Relaxed surfaces of Ba2CN2F2 (P-3m1)

Miller indices refer to the conventional cell with roughly a = 4.3 Å, c = 9.0 Å. A slab's termination, or an adsorbate's site, needn't be the most stable one. Unless it was free, the lattice is the bulk crystal's, which may come from another functional.

A (0001) slab (4 Ba, 2 C, 4 F and 4 N atoms), relaxed in r2SCAN:
14
Lattice="4.3494 0 0 -2.1747 3.7667 0 0 0 31.3282" pbc="T T F"
F 0 2.511 7.965
Ba 2.175 1.256 8.83
N 0 0 10.125
C 0 0 11.358
N 0 0 12.59
Ba 0 2.511 13.863
F 2.175 1.256 14.817
F 0 2.511 16.512
Ba 2.175 1.256 17.466
N 0 0 18.738
C 0 0 19.97
N 0 0 21.203
Ba 0 2.511 22.499
F 2.175 1.256 23.363

A (01-12) slab (8 Ba, 4 C, 8 F and 8 N atoms), relaxed in r2SCAN:
28
Lattice="4.3494 0 0 0 11.4417 0 0 0 25.9278" pbc="T T F"
N 0 1.045 8.108
Ba 2.175 2.692 8.196
F 0 4.145 8.338
C 0 0.042 8.813
F 0 7.339 9.192
Ba 2.175 8.732 9.488
N 0 10.48 9.537
Ba 0 5.249 10.749
N 2.175 3.429 10.78
F 2.175 6.751 11.175
C 2.175 2.495 11.587
F 2.175 9.653 11.929
Ba 0 11.231 12.242
N 2.175 1.559 12.384
N 0 5.881 13.543
Ba 2.175 7.651 13.686
F 0 9.228 13.999
C 0 4.945 14.34
F 0 0.689 14.753
N 0 4.011 15.147
Ba 2.175 2.191 15.179
N 2.175 8.402 16.391
Ba 0 10.15 16.44
F 2.175 0.102 16.735
C 2.175 7.398 17.115
F 2.175 3.295 17.59
Ba 0 4.748 17.732
N 2.175 6.395 17.82
